Relaxed surfaces of HfZr7Si10Se2 (Amm2)

Miller indices refer to the conventional cell with roughly a = 3.7 Å, b = 3.7 Å, c = 51.6 Å. A slab's termination, or an adsorbate's site, needn't be the most stable one. Unless it was free, the lattice is the bulk crystal's, which may come from another functional.

A (001) slab (1 Hf, 2 Se, 10 Si and 7 Zr atoms), relaxed in r2SCAN with the first 12 atoms held:
20
Lattice="3.6858 0 0 0 3.6978 0 0 0 38.751" pbc="T T F"
Zr 0 1.849 12.781
Si 1.843 0 13.618
Si 0 0 15.155
Zr 1.843 1.849 15.834
Hf 0 0 17.899
Si 1.843 1.849 18.586
Si 1.843 0 20.123
Zr 0 1.849 20.825
Zr 1.843 0 22.913
Si 0 1.849 23.597
Si 1.843 1.849 25.131
Zr 0 0 25.97
Se 0 1.849 7.409
Zr 1.843 0 8.497
Si 0 0 10.629
Si 1.843 1.849 10.633
Si 1.843 0 28.118
Si 0 1.849 28.122
Zr 1.843 1.849 30.254
Se 0 0 31.342

A (117) slab (5 Hf, 10 Se, 50 Si and 35 Zr atoms), relaxed in r2SCAN with the first 32 atoms held:
100
Lattice="5.221 0 0 -1.3348 27.3949 0 0 0 26.4291" pbc="T T F"
Zr 0 6.22 11.107
Se -0.008 14.026 11.099
Si 3.895 25.783 11.105
Zr 3.92 2.903 11.318
Zr 2.602 14.961 11.43
Si 1.309 3.548 11.546
Si 3.903 21.678 12.422
Zr 2.61 10.265 12.538
Zr 1.293 22.318 12.648
Si -0.017 26.797 12.849
Se 0 11.199 12.868
Zr -0.008 19.005 12.861
Zr 3.928 0.064 13.083
Si 1.309 7.808 13.053
Si 3.92 7.802 13.051
Si 2.602 19.794 13.14
Si 0.008 4.559 13.288
Hf 3.903 24.265 13.337
Si 1.301 16.547 13.376
Si 3.912 16.553 13.378
Zr 2.619 5.35 13.568
Se 2.61 13.156 13.561
Si 1.293 24.913 13.566
Zr 1.318 2.033 13.779
Zr 0 14.09 13.891
Si 3.928 2.677 14.007
Si 1.301 20.807 14.883
Zr 0.008 9.394 14.999
Zr 3.912 21.447 15.109
Se 2.619 10.328 15.329
Zr 2.61 18.135 15.322
Si 2.602 25.927 15.31
Si 3.921 23.473 7.364
Si 1.239 1.205 7.784
Se -0.01 12.848 7.766
Zr 1.263 24.049 7.777
Zr 2.601 11.991 7.969
Si 2.553 21.609 8.022
Zr -0.049 20.805 8.093
Zr 3.903 1.783 8.195
Si 0.005 6.308 8.233
Si 1.286 9.539 8.261
Si 3.926 9.536 8.281
Si 1.281 26.699 8.331
Se 2.596 14.886 8.545
Si 3.909 18.249 8.542
Si 1.24 18.264 8.502
Hf 3.899 26.036 8.46
Zr 2.614 7.07 8.702
Si 3.868 4.46 8.767
Zr 1.26 3.79 8.881
Zr -0.015 15.757 9.038
Si 1.303 22.53 9.956
Zr -0.003 11.159 10.15
Zr 3.905 23.209 10.162
Si 3.891 0.248 10.357
Zr 2.583 19.923 10.391
Se 2.606 12.133 10.536
Zr 1.297 0.935 10.583
Si 1.321 8.673 10.596
Si 3.896 8.676 10.601
Si -0.021 20.651 10.698
Si 2.634 5.362 10.77
Hf 1.276 25.164 10.832
Si 1.275 17.427 10.894
Si 3.909 17.425 10.895
Si 1.336 6.927 15.535
Si 3.922 6.93 15.534
Zr 0.002 26.56 15.591
Si 2.632 3.699 15.731
Si -0.022 18.985 15.654
Si 1.289 15.681 15.832
Si 3.935 15.678 15.826
Hf 1.323 23.393 15.836
Se 0.005 12.222 15.893
Zr 0.027 4.432 16.038
Si 3.951 24.084 16.041
Zr 3.929 1.139 16.267
Zr 2.613 13.196 16.278
Si 1.309 1.823 16.475
Zr 2.627 8.599 17.391
Zr 1.343 20.552 17.55
Zr -0.006 17.281 17.726
Si 3.956 19.884 17.656
Si 1.37 6.093 17.928
Si 3.923 6.107 17.887
Se 0.015 9.471 17.884
Zr 2.604 25.668 17.99
Si 3.904 14.819 18.147
Hf 3.924 22.543 18.148
Si -0.005 25.004 18.123
Si 1.324 14.814 18.169
Si 2.606 18.029 18.194
Zr 2.663 3.552 18.336
Si 0.06 2.746 18.409
Zr 0.01 12.364 18.46
Si 1.372 23.092 18.622
Zr 1.347 0.3 18.653
Se 2.622 11.508 18.664
Si 3.91 0.891 19.063

A (115) slab (5 Hf, 10 Se, 50 Si and 35 Zr atoms), relaxed in r2SCAN with the first 38 atoms held:
100
Lattice="5.221 0 0 1.2841 26.6382 0 0 0 27.3743" pbc="T T F"
Se 5.204 12.796 11.53
Si 1.284 18.168 11.541
Si 3.895 18.175 11.543
Si 1.293 9.437 12.028
Si 3.903 9.43 12.026
Se 2.594 14.808 12.039
Zr 5.204 15.769 12.282
Si 1.301 1.048 12.6
Si 5.213 6.223 12.562
Si 1.284 22.55 12.649
Zr 3.912 1.729 12.772
Zr 2.602 7.037 12.767
Zr 3.895 23.208 12.815
Zr 1.301 3.753 13.284
Zr 2.594 19.929 13.333
Hf 1.284 25.21 13.321
Si 3.912 4.416 13.451
Si 5.204 20.74 13.538
Si 3.895 25.876 13.489
Zr 5.213 11.196 13.818
Se 2.602 12.157 14.061
Si 1.293 17.535 14.074
Si 3.903 17.529 14.072
Si 1.301 8.791 14.557
Si 3.912 8.797 14.558
Se 5.213 14.169 14.57
Zr 2.602 15.13 14.813
Si 3.92 0.409 15.131
Si 2.61 5.584 15.093
Si 3.903 21.91 15.18
Zr 1.309 1.089 15.303
Zr 5.221 6.397 15.298
Zr 1.293 22.568 15.346
Zr 3.92 3.114 15.815
Zr 5.213 19.289 15.864
Hf 3.903 24.571 15.852
Si 1.309 3.776 15.982
Si 1.293 25.237 16.02
Si 1.225 2.353 7.38
Si 5.23 7.49 7.394
Si 1.304 23.86 7.444
Zr 3.888 2.977 7.734
Zr 3.867 24.47 7.803
Zr 2.601 8.248 7.871
Si 2.603 0.52 8.098
Si 3.853 5.698 8.055
Zr 1.252 5.033 8.241
Si 5.157 22.067 8.278
Hf 1.281 26.513 8.294
Zr 2.554 21.273 8.421
Se 2.592 13.338 8.773
Zr 5.203 12.484 9.016
Si 1.296 18.775 9.115
Si 3.842 18.785 9.072
Se 5.201 15.438 9.4
Si 1.303 10.08 9.529
Si 3.879 10.083 9.52
Zr 2.59 16.35 9.828
Si 3.873 1.652 10.033
Si 2.617 6.77 10.005
Si 3.905 23.165 10.116
Zr 1.28 2.355 10.192
Zr 5.202 7.63 10.24
Zr 1.286 23.858 10.255
Zr 3.911 4.384 10.709
Hf 3.878 25.869 10.741
Zr 5.187 20.611 10.794
Si 1.286 5.036 10.916
Si 2.582 21.363 11.029
Si 6.494 26.508 10.95
Zr 2.594 11.849 11.328
Si 2.58 20.168 16.115
Zr 2.609 10.592 16.364
Se 5.22 11.54 16.597
Si 1.318 16.892 16.594
Si 3.892 16.895 16.602
Si 1.305 8.173 17.045
Si 3.929 8.173 17.03
Se 2.608 13.465 16.98
Zr 5.216 14.466 17.274
Zr 3.926 0.393 17.811
Zr 2.659 5.702 17.789
Si 5.283 4.931 17.921
Zr 3.946 21.903 17.855
Si 1.337 21.249 18.029
Si 2.6 26.389 17.977
Zr 1.333 2.479 18.278
Zr 2.597 18.665 18.337
Hf 1.308 23.942 18.27
Si 3.913 3.093 18.627
Si 5.207 19.454 18.733
Si 3.975 24.536 18.667
Zr 5.233 9.968 18.794
Si 1.285 16.255 18.987
Si 3.928 16.25 19.009
Se 2.618 10.899 19.219
Si 1.341 7.542 19.378
Si 3.965 7.542 19.364
Zr 2.613 13.841 19.524
Se 5.226 13.003 19.802

A (113) slab (4 Hf, 8 Se, 40 Si and 28 Zr atoms), relaxed in r2SCAN with the first 36 atoms held:
80
Lattice="5.221 0 0 -1.3179 26.1215 0 0 0 24.8886" pbc="T T F"
Si 1.293 17.491 10.49
Si 3.903 17.484 10.489
Si 1.301 0.938 10.621
Zr 3.912 1.633 10.726
Zr -0.008 11.156 10.85
Zr 1.301 3.697 11.039
Se 2.602 12.136 10.998
Si 3.912 4.373 11.141
Si 3.903 21.952 11.166
Se -0.008 14.188 11.309
Zr 1.293 22.623 11.268
Zr 2.602 15.168 11.458
Hf 3.903 24.665 11.578
Si 1.293 25.344 11.681
Si 1.301 8.834 11.818
Si 3.912 8.841 11.819
Zr -0.008 19.41 12.101
Si 2.602 20.237 12.227
Si 2.61 5.694 12.662
Zr 0 6.524 12.788
Si 1.301 17.093 13.07
Si 3.912 17.099 13.071
Si 3.92 0.547 13.202
Zr 1.309 1.241 13.307
Zr 2.61 10.765 13.431
Zr 3.92 3.306 13.62
Se 0 11.745 13.579
Si 1.309 3.982 13.722
Si 1.301 21.561 13.747
Zr 3.912 22.232 13.849
Se 2.61 13.797 13.89
Zr 0 14.777 14.039
Hf 1.301 24.274 14.159
Si 3.912 24.953 14.262
Si 1.309 8.449 14.4
Si 3.92 8.443 14.399
Si 2.635 6.452 7.391
Zr 0.006 7.248 7.784
Si 3.848 1.363 7.911
Si 1.231 17.906 8.126
Si 3.861 17.866 8.115
Zr 1.288 2.006 8.203
Se -0.017 12.389 8.186
Si 1.262 4.749 8.26
Zr 3.882 4.11 8.479
Zr 2.594 11.576 8.525
Si 1.301 22.396 8.453
Se 2.589 14.552 8.611
Zr 3.882 23.02 8.753
Si 3.901 25.73 8.818
Zr -0.024 15.515 8.949
Hf 1.297 25.113 9.041
Si 1.283 9.223 9.269
Si 3.915 9.217 9.293
Si -0.06 20.63 9.354
Zr 2.562 19.881 9.53
Si 0.015 6.016 10.076
Zr 2.6 6.863 10.218
Zr 2.612 19.068 14.668
Si -0.022 19.907 14.808
Zr 2.65 6.055 15.358
Si 0.053 5.298 15.531
Si 1.297 16.715 15.597
Si 3.928 16.709 15.619
Zr 3.919 0.78 15.878
Zr 0.017 10.42 15.94
Si 1.311 0.159 16.104
Zr 1.326 2.904 16.133
Se 2.624 11.382 16.277
Si 3.908 3.544 16.429
Zr 2.618 14.356 16.364
Zr 1.325 21.805 16.415
Si 3.946 21.17 16.631
Hf 3.921 23.878 16.623
Se 0.008 13.543 16.703
Si 3.985 8.024 16.762
Si 1.354 8.075 16.774
Si 1.363 24.504 16.971
Zr -0.017 18.678 17.106
Si 2.576 19.463 17.499

A (113) slab (4 Hf, 8 Se, 40 Si and 28 Zr atoms), relaxed in r2SCAN with the first 33 atoms held:
80
Lattice="5.221 0 0 -1.3179 26.1215 0 0 0 25.0416" pbc="T T F"
Zr 3.92 3.306 10.631
Se 0 11.745 10.59
Si 1.309 3.982 10.733
Si 1.301 21.561 10.758
Se 2.61 13.797 10.901
Zr 3.912 22.232 10.86
Zr 0 14.777 11.05
Hf 1.301 24.274 11.17
Si 3.912 24.953 11.273
Si 1.309 8.449 11.411
Si 3.92 8.443 11.41
Zr 2.61 19.019 11.693
Si 0 19.846 11.819
Si 0.008 5.303 12.254
Zr 2.619 6.132 12.38
Si 1.309 16.708 12.663
Si 3.92 16.701 12.662
Si 1.318 0.156 12.794
Zr 3.928 0.85 12.899
Zr 0.008 10.374 13.023
Zr 1.318 2.915 13.212
Se 2.619 11.354 13.171
Si 3.928 3.59 13.314
Si 3.92 21.17 13.339
Zr 1.309 21.841 13.441
Se 0.008 13.406 13.482
Zr 2.619 14.386 13.631
Hf 3.92 23.883 13.751
Si 1.309 24.562 13.854
Si 1.318 8.051 13.991
Si 3.928 8.058 13.992
Zr 0.008 18.627 14.274
Si 2.619 19.455 14.4
Si 1.222 0.97 7.477
Si 1.251 17.47 7.747
Zr 3.894 1.642 7.796
Se 2.591 11.925 7.781
Si 3.845 17.507 7.777
Si 3.93 4.375 8.008
Si 3.919 21.997 8.044
Zr 1.274 3.644 8.108
Zr -0.019 11.133 8.133
Se -0.021 14.154 8.217
Zr 1.277 22.624 8.341
Si 1.294 25.338 8.405
Zr 2.588 15.128 8.557
Hf 3.914 24.707 8.632
Si 3.873 8.8 8.939
Si 2.556 20.23 8.944
Si 1.304 8.795 8.981
Zr -0.042 19.485 9.135
Si 2.554 5.721 9.433
Zr -0.042 6.449 9.776
Si 1.299 17.094 10.131
Si 3.883 0.524 10.198
Si 3.899 17.087 10.154
Zr 1.287 1.218 10.293
Zr 2.607 10.777 10.473
Si 2.598 4.846 14.805
Zr 0.017 5.689 14.936
Si 1.333 16.3 15.219
Si 3.91 16.302 15.207
Zr 1.31 0.354 15.477
Zr 2.625 10.058 15.514
Si 2.603 25.88 15.689
Zr 3.955 2.556 15.792
Se 0.013 10.986 15.865
Zr 0.013 13.952 15.957
Zr 3.949 21.394 16.007
Si 1.359 3.089 16.152
Si 1.351 20.753 16.211
Hf 1.313 23.468 16.207
Se 2.623 13.14 16.298
Si 3.925 7.714 16.42
Si 1.35 7.702 16.465
Si 3.974 24.095 16.561
Zr 2.609 18.268 16.713
Si -0.02 19.056 17.101
Zr 2.613 5.371 17.337
Si -0.012 4.456 17.485

A (111) slab (4 Hf, 8 Se, 40 Si and 28 Zr atoms), relaxed in r2SCAN with the first 29 atoms held:
80
Lattice="5.221 0 0 1.301 25.8593 0 0 0 25.0982" pbc="T T F"
Zr 5.221 14.927 10.571
Zr 2.61 19.211 10.787
Si 5.221 20.047 10.83
Si 3.92 0.684 11.158
Zr 1.309 1.386 11.193
Zr 3.92 3.471 11.299
Si 1.309 4.154 11.333
Si 1.309 8.667 11.561
Si 3.92 8.66 11.561
Si 1.309 17.009 11.983
Si 3.92 17.002 11.983
Si 3.92 21.516 12.211
Zr 1.309 22.194 12.245
Hf 3.92 24.257 12.349
Si 1.309 24.943 12.384
Si 5.229 5.62 12.714
Zr 2.619 6.458 12.757
Zr 5.229 10.742 12.973
Se 2.619 11.732 13.023
Se 5.229 13.805 13.128
Zr 2.619 14.795 13.178
Zr 5.229 19.08 13.395
Si 2.619 19.916 13.437
Si 1.318 0.553 13.765
Zr 3.928 1.254 13.801
Zr 1.318 3.339 13.906
Si 3.928 4.022 13.94
Si 1.318 8.528 14.168
Si 3.928 8.535 14.169
Si 5.257 5.862 7.397
Zr 2.626 6.699 7.715
Se 2.607 11.887 7.656
Se 5.218 14.186 7.751
Zr 5.218 11.094 8.085
Si 2.633 20.225 8.118
Zr 2.607 14.929 8.259
Zr 5.228 19.354 8.327
Si 1.252 0.834 8.424
Si 3.88 4.248 8.419
Zr 3.912 1.511 8.65
Zr 1.28 3.631 8.709
Si 1.314 8.82 9.014
Si 3.907 8.822 8.995
Si 1.262 21.707 9.342
Si 1.295 17.113 9.379
Si 3.921 17.111 9.397
Si 3.926 25.033 9.5
Zr 3.886 22.275 9.646
Hf 1.318 24.462 9.771
Si 2.635 5.683 10.11
Zr 5.22 6.551 10.165
Zr 2.612 10.895 10.417
Se 5.223 11.923 10.493
Se 2.612 13.887 10.584
Si 1.315 16.884 14.53
Si 3.942 16.885 14.518
Si 1.288 21.343 14.822
Zr 3.921 22.064 14.854
Hf 1.351 24.129 14.967
Si 3.974 24.841 14.982
Zr 5.269 6.241 15.358
Zr 2.634 10.653 15.508
Si 2.673 5.514 15.614
Se 5.244 11.625 15.744
Zr 5.245 14.652 15.695
Se 2.633 13.665 15.846
Zr 2.67 19.026 15.981
Si 5.296 19.662 16.344
Zr 1.32 1.052 16.404
Zr 3.947 3.183 16.448
Si 1.372 8.345 16.56
Si 3.974 8.383 16.565
Si 3.933 0.445 16.693
Si 1.307 3.855 16.678
Si 1.352 16.815 16.945
Si 3.976 16.817 16.936
Zr 1.349 21.933 17.403
Hf 3.952 23.933 17.431
Si 3.92 21.221 17.561
Si 1.403 24.617 17.746

A (111) slab (4 Hf, 8 Se, 40 Si and 28 Zr atoms), relaxed in r2SCAN with the first 32 atoms held:
80
Lattice="5.221 0 0 1.301 25.8593 0 0 0 25.0073" pbc="T T F"
Hf 3.92 24.257 10.474
Si 1.309 24.943 10.508
Si 5.229 5.62 10.839
Zr 2.619 6.458 10.881
Zr 5.229 10.742 11.098
Se 2.619 11.732 11.148
Se 5.229 13.805 11.252
Zr 2.619 14.795 11.302
Zr 5.229 19.08 11.519
Si 2.619 19.916 11.561
Si 1.318 0.553 11.89
Zr 3.928 1.254 11.925
Zr 1.318 3.339 12.03
Si 3.928 4.022 12.065
Si 1.318 8.528 12.293
Si 3.928 8.535 12.293
Si 1.318 16.871 12.714
Si 3.928 16.877 12.715
Si 1.318 21.384 12.942
Zr 3.928 22.062 12.977
Hf 1.318 24.125 13.081
Si 3.928 24.811 13.116
Si 2.627 5.488 13.446
Zr 5.238 6.326 13.488
Zr 2.627 10.611 13.705
Se 5.238 11.6 13.755
Se 2.627 13.673 13.86
Zr 5.238 14.663 13.91
Zr 2.627 18.948 14.126
Si 5.238 19.784 14.168
Si 3.937 0.421 14.497
Zr 1.326 1.122 14.532
Si 1.333 21.63 7.585
Si 1.257 17.178 7.764
Si 3.892 17.167 7.751
Zr 3.903 22.321 7.821
Si 3.857 25.028 7.756
Hf 1.307 24.314 7.982
Si 2.646 5.71 8.125
Se 5.222 11.718 8.324
Zr 5.239 6.559 8.419
Se 2.608 13.921 8.534
Si 5.172 19.966 8.648
Zr 2.612 10.946 8.738
Zr 5.215 14.906 8.785
Zr 2.574 19.275 8.935
Si 3.946 0.738 8.984
Si 1.276 4.122 9.199
Zr 1.334 1.299 9.306
Zr 3.901 3.51 9.435
Si 1.294 8.677 9.699
Si 3.937 8.677 9.718
Si 1.296 17.005 10.177
Si 3.926 17.005 10.162
Si 3.958 21.471 10.329
Zr 1.326 22.188 10.365
Zr 3.919 3.208 14.648
Si 1.289 3.934 14.679
Si 1.322 8.399 14.848
Si 3.951 8.399 14.831
Si 1.309 16.728 15.29
Si 3.953 16.729 15.31
Zr 1.348 21.889 15.571
Hf 3.907 24.072 15.666
Si 3.971 21.29 15.817
Si 1.298 24.627 15.988
Zr 2.673 6.125 16.076
Zr 5.253 10.499 16.223
Zr 2.635 14.46 16.269
Si 5.296 5.417 16.359
Se 2.64 11.486 16.473
Zr 5.229 18.848 16.589
Se 5.246 13.686 16.683
Si 2.604 19.691 16.883
Zr 3.942 1.029 17.077
Si 1.391 0.305 17.241
Zr 1.347 3.059 17.175
Si 3.992 8.226 17.242
Si 1.358 8.239 17.258
Si 3.917 3.756 17.423

A (013) slab (3 Hf, 6 Se, 30 Si and 21 Zr atoms), relaxed in r2SCAN with the first 24 atoms held:
60
Lattice="3.6978 0 0 0 26.4115 0 0 0 27.0447" pbc="T T F"
Zr 1.849 19.196 11.553
Se 0 11.616 11.815
Zr 0 3.077 11.872
Si 0 21.516 12.05
Si 1.849 5.246 12.336
Zr 0 14.615 12.457
Hf 0 24.2 12.625
Si 1.849 16.718 12.908
Si 0 8.158 12.96
Zr 1.849 0.65 13.237
Zr 1.849 10.261 13.41
Si 0 19.628 13.531
Si 1.849 3.36 13.817
Zr 1.849 21.795 13.994
Se 1.849 13.26 14.052
Zr 0 5.68 14.314
Si 1.849 24.486 14.57
Si 0 16.326 14.708
Si 1.849 7.778 14.763
Si 0 25.989 14.892
Zr 1.849 18.424 15.157
Se 0 10.844 15.42
Zr 0 2.306 15.476
Si 0 20.745 15.654
Si 0 17.712 7.666
Zr 1.849 19.885 8.07
Se 0 12.485 8.16
Si 0 22.094 8.254
Zr 0 15.259 9.011
Hf 0 24.988 9.108
Si 1.849 17.412 9.276
Si 0 8.897 9.481
Zr 1.849 1.303 9.622
Zr 1.849 11.174 9.772
Si 0 20.411 9.923
Si 1.849 4.277 10.157
Zr 1.849 22.558 10.316
Se 1.849 13.99 10.522
Zr 0 6.441 10.732
Si 1.849 25.243 10.968
Si 1.849 8.586 11.08
Si 0 17.072 11.153
Si 0 0.372 11.27
Si 1.849 4.504 15.97
Zr 0 13.696 16.099
Si 1.849 15.928 16.313
Hf 0 23.451 16.271
Si 0 7.422 16.654
Zr 1.849 9.57 16.895
Zr 1.849 26.251 16.871
Si 0 19.033 17.246
Si 1.849 2.575 17.413
Zr 1.849 21.027 17.526
Se 1.849 12.425 17.719
Zr 0 4.894 17.957
Si 1.849 7.198 18.272
Si 1.849 23.673 18.356
Si 0 25.165 18.68
Zr 0 1.537 19.021
Si 1.849 3.442 19.58

A (106) slab (4 Hf, 8 Se, 40 Si and 28 Zr atoms), relaxed in r2SCAN with the first 38 atoms held:
80
Lattice="3.6858 0 0 -1.8429 28.108 0 0 0 29.6856" pbc="T T F"
Se 1.843 11.356 11.886
Zr 0 20.476 11.993
Si 0 25.182 11.984
Si 1.843 5.832 12.246
Si 0 0.956 12.328
Si 1.843 14.966 12.347
Zr 1.843 23.124 12.868
Zr 0 3.866 13.091
Zr 1.843 8.538 13.096
Zr 0 12.996 13.193
Zr 1.843 17.667 13.199
Hf 1.843 26.543 13.411
Si 0 6.568 13.942
Si 0 15.702 14.043
Si 1.843 20.578 13.961
Zr 1.843 1.062 14.295
Si 0 24.499 14.289
Se 0 10.178 14.404
Si 0 19.168 14.567
Si 1.843 3.827 15.12
Se 1.843 12.815 15.283
Zr 0 21.935 15.39
Si 0 26.641 15.381
Si 1.843 7.291 15.644
Si 0 2.415 15.726
Si 1.843 16.426 15.745
Zr 1.843 24.583 16.265
Zr 0 5.326 16.488
Zr 1.843 9.997 16.494
Zr 0 14.455 16.591
Zr 1.843 19.127 16.597
Hf 1.843 28.002 16.809
Si 0 8.027 17.34
Si 0 17.161 17.441
Si 1.843 22.037 17.359
Zr 1.843 2.521 17.693
Si 0 25.958 17.687
Se 0 11.638 17.801
Zr 0 26.178 7.683
Si 1.843 0.791 8.078
Se 1.843 9.793 8.453
Si 0 23.552 8.556
Si 1.843 4.606 8.935
Si 1.843 27.624 8.886
Si 1.843 13.557 9.056
Zr 1.843 21.726 9.518
Zr 0 2.422 9.664
Zr 1.843 7.216 9.832
Zr 0 11.37 9.788
Zr 1.843 16.111 9.935
Hf 1.843 25.046 9.979
Si 1.843 19.069 10.314
Si 0 5.152 10.473
Si 0 14.15 10.612
Si 0 23.023 10.891
Zr 0 27.715 10.874
Se 0 8.765 11.065
Si 0 17.768 11.064
Si 1.843 2.385 11.673
Si 0 20.612 18.017
Si 1.843 5.224 18.628
Se 1.843 14.231 18.623
Zr 0 23.393 18.819
Si 0 28.097 18.766
Si 1.843 8.843 19.075
Si 1.843 17.845 19.216
Si 0 3.926 19.387
Zr 1.843 26.094 19.713
Zr 0 6.883 19.754
Zr 1.843 11.625 19.9
Zr 0 15.781 19.857
Zr 1.843 20.577 20.028
Hf 0 1.286 20.1
Si 0 9.438 20.63
Si 0 18.391 20.754
Si 1.843 23.486 20.811
Si 0 27.637 21.126
Se 0 13.201 21.234
Si 0 22.214 21.618
Zr 0 24.946 22.005
